Relaxed structures from a DFT study of interstitial Ni at the 30° Shockley partial in Si (Fd-3m)

They can include metastable forms and reference structures, such as a clean host or a free molecule. Learned potentials proposed many of the starting structures, and made any amorphous part.

The defect in the perfect supercell (NiSi576), relaxed in r2SCAN:
577
Lattice="20.0042 -18.8602 0 20.0042 18.8602 0 0 0 15.3993" pbc="T T T"
Si 20.005 -16.502 0
Si 22.227 -15.717 0
Si 15.559 -13.359 -0.001
Si 22.227 -13.359 0
Si 17.782 -12.574 0
Si 24.45 -12.573 0
Si 11.114 -10.216 -0.001
Si 17.782 -10.216 -0.001
Si 24.45 -10.215 0
Si 13.336 -9.43 -0.001
Si 20.004 -9.43 -0.001
Si 13.336 -7.073 -0.001
Si 20.004 -7.073 -0.001
Si 8.891 -6.287 0
Si 15.558 -6.287 -0.001
Si 22.226 -6.287 -0.001
Si 28.886 -6.304 0.022
Si 8.891 -3.929 0
Si 15.559 -3.93 0
Si 22.226 -3.929 0
Si 28.842 -3.892 0.021
Si 35.575 -3.937 0.019
Si 4.446 -3.143 0
Si 11.114 -3.144 0
Si 17.781 -3.144 -0.001
Si 24.449 -3.142 0
Si 31.132 -3.128 0.022
Si 4.446 -0.786 0
Si 11.114 -0.786 0
Si 17.781 -0.786 0
Si 24.448 -0.785 -0.001
Si 37.787 -0.785 0.001
Si 0.001 0 0
Si 6.669 0 0
Si 13.336 -0.001 0
Si 20.004 0 -0.001
Si 26.671 0 0
Si 6.668 2.357 0
Si 13.337 2.356 0
Si 20.004 2.357 0
Si 26.672 2.358 0
Si 33.34 2.357 0
Si 8.891 3.143 0
Si 15.559 3.143 0
Si 22.227 3.144 -0.001
Si 28.895 3.144 -0.001
Si 35.563 3.143 0
Si 8.891 5.5 0.001
Si 15.56 5.501 0
Si 22.227 5.501 0
Si 28.895 5.501 -0.001
Si 11.116 6.28 0.004
Si 17.782 6.286 0
Si 24.45 6.288 0
Si 31.118 6.287 -0.001
Si 11.125 8.636 0.019
Si 17.783 8.644 0.001
Si 24.45 8.645 0
Si 13.346 9.424 0.007
Si 20.005 9.43 0
Si 26.673 9.431 0
Si 13.349 11.779 0.006
Si 20.005 11.787 0
Si 26.673 11.788 0
Si 15.568 12.566 0.007
Si 22.227 12.574 0
Si 22.228 14.931 0
Si 17.789 15.717 0.004
Si 18.893 -15.717 1.925
Si 18.893 -13.359 1.924
Si 25.561 -13.359 1.925
Si 14.448 -12.573 1.924
Si 21.116 -12.574 1.924
Si 14.448 -10.216 1.924
Si 21.115 -10.216 1.924
Si 27.783 -10.215 1.923
Si 10.002 -9.43 1.924
Si 16.67 -9.43 1.924
Si 23.338 -9.43 1.924
Si 10.002 -7.072 1.924
Si 16.67 -7.073 1.924
Si 23.339 -7.073 1.923
Si 30.007 -7.081 1.935
Si 12.225 -6.287 1.924
Si 18.892 -6.287 1.924
Si 25.562 -6.288 1.917
Si 32.227 -6.285 1.919
Si 5.557 -3.929 1.925
Si 12.225 -3.929 1.925
Si 18.892 -3.929 1.924
Si 25.558 -3.931 1.927
Si 32.238 -3.926 1.936
Si 7.78 -3.144 1.925
Si 14.447 -3.144 1.925
Si 21.114 -3.143 1.924
Si 34.458 -3.143 1.936
Si 1.113 -0.785 1.925
Si 7.78 -0.786 1.925
Si 14.448 -0.787 1.925
Si 21.115 -0.786 1.924
Si 27.785 -0.782 1.927
Si 34.45 -0.785 1.924
Si 3.335 0 1.925
Si 10.002 -0.001 1.925
Si 16.67 0 1.924
Si 23.337 0.001 1.924
Si 30.008 0 1.917
Si 36.674 0 1.924
Si 3.335 2.358 1.925
Si 10.002 2.357 1.925
Si 16.67 2.357 1.925
Si 23.338 2.358 1.924
Si 30.007 2.358 1.923
Si 36.675 2.358 1.925
Si 5.557 3.143 1.925
Si 12.226 3.14 1.926
Si 18.893 3.143 1.925
Si 25.56 3.144 1.924
Si 32.229 3.144 1.924
Si 12.227 5.496 1.928
Si 18.893 5.501 1.925
Si 25.561 5.502 1.924
Si 32.229 5.501 1.924
Si 7.779 6.288 1.924
Si 14.45 6.283 1.928
Si 21.116 6.287 1.925
Si 27.784 6.288 1.924
Si 14.453 8.639 1.931
Si 21.116 8.644 1.925
Si 27.784 8.645 1.924
Si 10.004 9.424 1.936
Si 16.674 9.427 1.928
Si 23.339 9.43 1.925
Si 16.678 11.785 1.931
Si 23.339 11.788 1.925
Si 18.898 12.573 1.928
Si 25.561 12.574 1.925
Si 18.899 14.931 1.928
Si 21.12 15.717 1.926
Si 27.78 -3.14 1.962
Si 20.005 -16.503 3.85
Si 22.227 -15.717 3.85
Si 15.559 -13.359 3.849
Si 22.227 -13.359 3.849
Si 17.782 -12.573 3.849
Si 24.45 -12.574 3.85
Si 11.114 -10.216 3.849
Si 17.781 -10.216 3.849
Si 24.449 -10.216 3.849
Si 13.336 -9.43 3.849
Si 20.004 -9.43 3.849
Si 26.672 -9.431 3.849
Si 13.336 -7.073 3.849
Si 20.003 -7.073 3.848
Si 26.672 -7.073 3.845
Si 8.891 -6.287 3.85
Si 15.558 -6.287 3.849
Si 22.226 -6.287 3.847
Si 8.891 -3.929 3.85
Si 15.559 -3.93 3.849
Si 22.224 -3.929 3.849
Si 11.113 -3.144 3.849
Si 17.781 -3.143 3.849
Si 24.446 -3.142 3.85
Si 4.446 -0.786 3.85
Si 11.114 -0.786 3.85
Si 17.781 -0.786 3.849
Si 24.448 -0.785 3.848
Si 31.118 -0.785 3.845
Si 37.786 -0.786 3.849
Si 0.001 0 3.85
Si 6.669 0 3.85
Si 13.336 -0.002 3.85
Si 20.004 0 3.849
Si 33.341 0.001 3.849
Si 6.668 2.357 3.85
Si 20.004 2.357 3.849
Si 26.672 2.36 3.85
Si 33.341 2.358 3.849
Si 8.891 3.143 3.85
Si 22.227 3.144 3.849
Si 28.895 3.145 3.847
Si 35.563 3.144 3.849
Si 8.891 5.501 3.849
Si 22.227 5.501 3.85
Si 28.895 5.502 3.848
Si 24.45 6.287 3.85
Si 31.118 6.287 3.849
Si 24.45 8.645 3.85
Si 26.672 9.431 3.849
Si 13.336 11.788 3.845
Si 26.672 11.788 3.849
Si 28.896 -6.294 3.855
Si 28.906 -3.937 3.868
Si 35.57 -3.93 3.857
Si 4.447 -3.143 3.85
Si 31.125 -3.142 3.855
Si 26.67 0.003 3.85
Si 13.337 2.355 3.851
Si 15.559 3.141 3.851
Si 15.561 5.498 3.852
Si 11.115 6.282 3.853
Si 17.783 6.285 3.851
Si 11.117 8.638 3.857
Si 17.785 8.643 3.852
Si 13.338 9.43 3.851
Si 20.006 9.43 3.851
Si 20.008 11.787 3.852
Si 15.56 12.572 3.851
Si 22.229 12.574 3.851
Si 22.23 14.931 3.851
Si 17.787 15.717 3.853
Si 18.893 -15.717 5.774
Si 18.893 -13.359 5.774
Si 25.561 -13.36 5.774
Si 14.447 -12.573 5.774
Si 21.116 -12.574 5.774
Si 14.447 -10.216 5.774
Si 21.115 -10.216 5.774
Si 27.784 -10.217 5.774
Si 10.002 -9.43 5.774
Si 16.67 -9.43 5.774
Si 23.338 -9.43 5.774
Si 10.002 -7.073 5.774
Si 16.669 -7.073 5.774
Si 23.336 -7.073 5.772
Si 30.008 -7.076 5.776
Si 12.225 -6.287 5.774
Si 18.891 -6.287 5.773
Si 25.559 -6.287 5.769
Si 32.23 -6.287 5.772
Si 5.558 -3.929 5.775
Si 12.225 -3.929 5.774
Si 18.892 -3.929 5.774
Si 25.56 -3.929 5.773
Si 32.233 -3.929 5.776
Si 7.78 -3.143 5.775
Si 14.447 -3.144 5.774
Si 21.114 -3.143 5.775
Si 27.782 -3.142 5.781
Si 34.455 -3.143 5.779
Si 1.112 -0.786 5.774
Si 7.78 -0.786 5.774
Si 14.448 -0.787 5.775
Si 21.115 -0.786 5.774
Si 27.784 -0.785 5.773
Si 34.453 -0.786 5.774
Si 3.335 0 5.774
Si 10.002 0 5.774
Si 16.67 -0.001 5.774
Si 23.337 0.001 5.773
Si 30.006 0.002 5.769
Si 36.675 0 5.774
Si 3.335 2.358 5.774
Si 10.002 2.357 5.774
Si 16.671 2.356 5.775
Si 23.338 2.358 5.774
Si 30.006 2.36 5.772
Si 36.675 2.358 5.774
Si 5.557 3.143 5.774
Si 12.226 3.141 5.776
Si 18.893 3.143 5.774
Si 25.56 3.144 5.775
Si 32.229 3.144 5.774
Si 12.227 5.498 5.777
Si 18.894 5.5 5.775
Si 25.561 5.502 5.774
Si 32.229 5.502 5.774
Si 7.78 6.286 5.774
Si 14.448 6.286 5.776
Si 21.116 6.287 5.775
Si 27.783 6.288 5.773
Si 14.449 8.644 5.776
Si 21.117 8.644 5.775
Si 27.784 8.645 5.774
Si 10.004 9.427 5.779
Si 16.672 9.429 5.776
Si 23.339 9.431 5.775
Si 16.671 11.787 5.776
Si 23.34 11.788 5.775
Si 18.894 12.573 5.776
Si 25.562 12.574 5.775
Si 18.897 14.931 5.777
Si 21.118 15.717 5.776
Si 20.005 -16.503 7.699
Si 22.227 -15.717 7.699
Si 15.559 -13.359 7.699
Si 22.227 -13.359 7.699
Si 17.781 -12.573 7.699
Si 24.45 -12.574 7.699
Si 11.114 -10.216 7.699
Si 17.781 -10.216 7.699
Si 24.449 -10.216 7.699
Si 13.336 -9.43 7.699
Si 20.004 -9.43 7.699
Si 26.672 -9.431 7.698
Si 13.336 -7.072 7.699
Si 20.001 -7.073 7.697
Si 26.669 -7.073 7.693
Si 8.891 -6.287 7.7
Si 15.558 -6.287 7.699
Si 22.223 -6.287 7.696
Si 28.892 -6.287 7.693
Si 8.892 -3.929 7.7
Si 15.558 -3.93 7.699
Si 22.227 -3.929 7.699
Si 28.895 -3.929 7.705
Si 35.567 -3.929 7.703
Si 4.447 -3.143 7.7
Si 11.114 -3.143 7.7
Si 17.779 -3.144 7.698
Si 24.45 -3.143 7.698
Si 31.117 -3.14 7.693
Si 4.446 -0.786 7.699
Si 11.114 -0.786 7.699
Si 17.781 -0.786 7.699
Si 24.449 -0.785 7.697
Si 31.117 -0.783 7.693
Si 37.787 -0.786 7.699
Si 0.001 0 7.7
Si 6.669 0 7.699
Si 13.337 -0.001 7.7
Si 20.003 0 7.698
Si 26.672 -0.001 7.699
Si 33.341 0.001 7.698
Si 6.668 2.357 7.699
Si 13.337 2.356 7.7
Si 20.004 2.358 7.699
Si 26.672 2.358 7.699
Si 33.34 2.358 7.699
Si 8.891 3.143 7.7
Si 15.559 3.143 7.7
Si 22.226 3.144 7.698
Si 28.894 3.147 7.696
Si 35.563 3.144 7.699
Si 8.891 5.5 7.699
Si 15.56 5.5 7.7
Si 22.227 5.502 7.699
Si 28.894 5.504 7.697
Si 11.114 6.284 7.701
Si 17.782 6.286 7.7
Si 24.449 6.289 7.699
Si 31.118 6.287 7.699
Si 11.115 8.641 7.703
Si 17.783 8.644 7.7
Si 24.45 8.645 7.699
Si 13.337 9.429 7.701
Si 20.005 9.43 7.7
Si 26.673 9.431 7.699
Si 13.337 11.787 7.696
Si 20.005 11.787 7.7
Si 26.673 11.788 7.7
Si 15.56 12.573 7.701
Si 22.228 12.574 7.7
Si 22.229 14.931 7.7
Si 17.784 15.717 7.701
Si 18.893 -15.717 9.624
Si 18.893 -13.359 9.624
Si 25.561 -13.36 9.624
Si 14.448 -12.573 9.624
Si 21.115 -12.574 9.624
Si 14.448 -10.216 9.624
Si 21.115 -10.216 9.624
Si 27.783 -10.217 9.623
Si 10.003 -9.43 9.624
Si 16.67 -9.43 9.624
Si 23.338 -9.431 9.624
Si 10.003 -7.072 9.624
Si 16.669 -7.073 9.624
Si 23.332 -7.073 9.62
Si 30.003 -7.075 9.611
Si 12.225 -6.287 9.624
Si 18.891 -6.287 9.623
Si 25.553 -6.286 9.614
Si 32.222 -6.282 9.613
Si 5.558 -3.929 9.625
Si 12.225 -3.929 9.624
Si 18.89 -3.929 9.623
Si 25.562 -3.929 9.624
Si 32.23 -3.925 9.611
Si 7.78 -3.143 9.624
Si 14.447 -3.144 9.624
Si 21.111 -3.143 9.621
Si 27.788 -3.146 9.635
Si 34.454 -3.142 9.627
Si 1.112 -0.786 9.624
Si 7.78 -0.786 9.624
Si 14.448 -0.787 9.624
Si 21.114 -0.785 9.623
Si 27.784 -0.787 9.624
Si 34.453 -0.785 9.623
Si 3.335 0 9.624
Si 10.002 0 9.624
Si 16.67 0 9.624
Si 23.335 0.002 9.621
Si 30.003 0.008 9.614
Si 36.675 0.001 9.624
Si 3.334 2.357 9.624
Si 10.002 2.357 9.624
Si 16.67 2.357 9.625
Si 23.337 2.359 9.623
Si 30.005 2.363 9.62
Si 36.675 2.358 9.624
Si 5.557 3.143 9.624
Si 12.226 3.141 9.625
Si 18.893 3.143 9.624
Si 25.559 3.147 9.621
Si 32.229 3.144 9.624
Si 12.226 5.498 9.625
Si 18.894 5.5 9.625
Si 25.56 5.504 9.623
Si 32.229 5.501 9.624
Si 7.779 6.286 9.624
Si 14.448 6.286 9.625
Si 21.116 6.287 9.624
Si 27.783 6.289 9.623
Si 14.449 8.644 9.626
Si 21.117 8.644 9.625
Si 27.784 8.645 9.624
Si 10.002 9.428 9.627
Si 16.672 9.429 9.625
Si 23.339 9.43 9.625
Si 16.671 11.787 9.626
Si 23.339 11.788 9.625
Si 18.894 12.573 9.625
Si 25.561 12.574 9.624
Si 18.896 14.931 9.625
Si 21.118 15.717 9.625
Si 20.005 -16.503 11.549
Si 22.227 -15.717 11.549
Si 15.559 -13.359 11.549
Si 22.227 -13.36 11.549
Si 17.782 -12.573 11.549
Si 24.449 -12.574 11.549
Si 11.114 -10.216 11.549
Si 17.782 -10.216 11.549
Si 24.45 -10.217 11.549
Si 13.336 -9.43 11.549
Si 20.004 -9.43 11.549
Si 26.673 -9.432 11.548
Si 13.336 -7.073 11.549
Si 20.002 -7.073 11.548
Si 26.66 -7.075 11.537
Si 8.891 -6.287 11.549
Si 15.559 -6.287 11.549
Si 22.223 -6.286 11.546
Si 28.884 -6.3 11.53
Si 8.891 -3.929 11.549
Si 15.559 -3.93 11.549
Si 22.22 -3.929 11.546
Si 4.446 -3.143 11.55
Si 11.114 -3.143 11.549
Si 17.781 -3.144 11.549
Si 24.44 -3.14 11.542
Si 31.127 -3.127 11.53
Si 4.446 -0.786 11.549
Si 11.114 -0.786 11.549
Si 17.781 -0.786 11.549
Si 24.445 -0.783 11.545
Si 31.116 -0.773 11.536
Si 37.787 -0.785 11.549
Si 0.001 0 11.549
Si 6.668 0 11.549
Si 13.336 -0.001 11.549
Si 20.004 0 11.549
Si 26.666 0.008 11.542
Si 33.342 0 11.548
Si 6.668 2.357 11.549
Si 13.337 2.356 11.55
Si 20.004 2.357 11.549
Si 26.67 2.363 11.546
Si 33.341 2.358 11.549
Si 8.891 3.143 11.549
Si 15.559 3.143 11.549
Si 22.227 3.144 11.549
Si 28.893 3.147 11.546
Si 35.564 3.144 11.549
Si 8.891 5.5 11.549
Si 15.56 5.5 11.55
Si 22.227 5.501 11.549
Si 28.895 5.503 11.548
Si 11.114 6.283 11.549
Si 17.782 6.286 11.55
Si 24.45 6.287 11.549
Si 31.118 6.287 11.549
Si 24.45 8.645 11.549
Si 13.336 9.436 11.549
Si 20.005 9.43 11.55
Si 26.673 9.431 11.549
Si 13.326 11.796 11.535
Si 20.005 11.787 11.55
Si 26.673 11.788 11.549
Si 15.554 12.572 11.549
Si 22.228 12.574 11.55
Si 17.786 15.718 11.549
Si 28.905 -3.936 11.567
Si 35.568 -3.931 11.55
Si 11.117 8.641 11.55
Si 17.783 8.644 11.55
Si 22.228 14.931 11.55
Si 29.987 -7.128 13.439
Si 32.276 -3.891 13.439
Si 18.894 -15.716 13.474
Si 18.893 -13.359 13.474
Si 25.56 -13.361 13.474
Si 14.447 -12.573 13.474
Si 21.116 -12.573 13.474
Si 14.448 -10.216 13.474
Si 21.116 -10.216 13.474
Si 27.782 -10.219 13.476
Si 10.002 -9.43 13.474
Si 16.67 -9.43 13.474
Si 23.338 -9.43 13.474
Si 10.002 -7.072 13.474
Si 16.67 -7.073 13.474
Si 23.334 -7.072 13.471
Si 12.225 -6.287 13.474
Si 18.892 -6.287 13.473
Si 25.554 -6.281 13.46
Si 32.255 -6.305 13.478
Si 5.558 -3.929 13.474
Si 12.225 -3.929 13.474
Si 18.892 -3.929 13.474
Si 25.546 -3.925 13.465
Si 7.78 -3.143 13.474
Si 14.447 -3.144 13.474
Si 21.115 -3.143 13.474
Si 27.761 -3.128 13.472
Si 34.487 -3.141 13.491
Si 1.112 -0.786 13.474
Si 7.78 -0.786 13.474
Si 14.448 -0.787 13.474
Si 21.115 -0.786 13.473
Si 27.775 -0.773 13.466
Si 34.455 -0.783 13.476
Si 3.334 0 13.474
Si 10.003 0 13.474
Si 16.67 0 13.474
Si 23.337 0.001 13.473
Si 29.999 0.005 13.46
Si 36.677 0.002 13.474
Si 3.334 2.357 13.474
Si 10.003 2.357 13.474
Si 16.671 2.357 13.474
Si 23.338 2.358 13.473
Si 30.005 2.362 13.471
Si 36.676 2.359 13.474
Si 5.557 3.142 13.474
Si 12.225 3.142 13.475
Si 18.893 3.143 13.474
Si 25.56 3.144 13.474
Si 32.229 3.144 13.474
Si 12.226 5.5 13.475
Si 18.893 5.501 13.474
Si 25.561 5.502 13.474
Si 32.229 5.501 13.474
Si 7.779 6.283 13.474
Si 14.448 6.288 13.474
Si 21.116 6.287 13.474
Si 27.784 6.288 13.474
Si 14.448 8.645 13.474
Si 21.117 8.644 13.475
Si 27.784 8.645 13.474
Si 10.011 9.397 13.491
Si 16.672 9.429 13.475
Si 23.339 9.431 13.474
Si 16.67 11.787 13.474
Si 23.339 11.788 13.474
Si 18.893 12.573 13.474
Si 25.562 12.574 13.474
Si 18.895 14.93 13.475
Si 21.117 15.717 13.475
Ni 30.423 -5.008 14.193
Si 26.672 -9.424 15.398
Si 26.666 -7.065 15.38
Si 31.108 -0.782 15.38
Si 33.335 -0.001 15.398
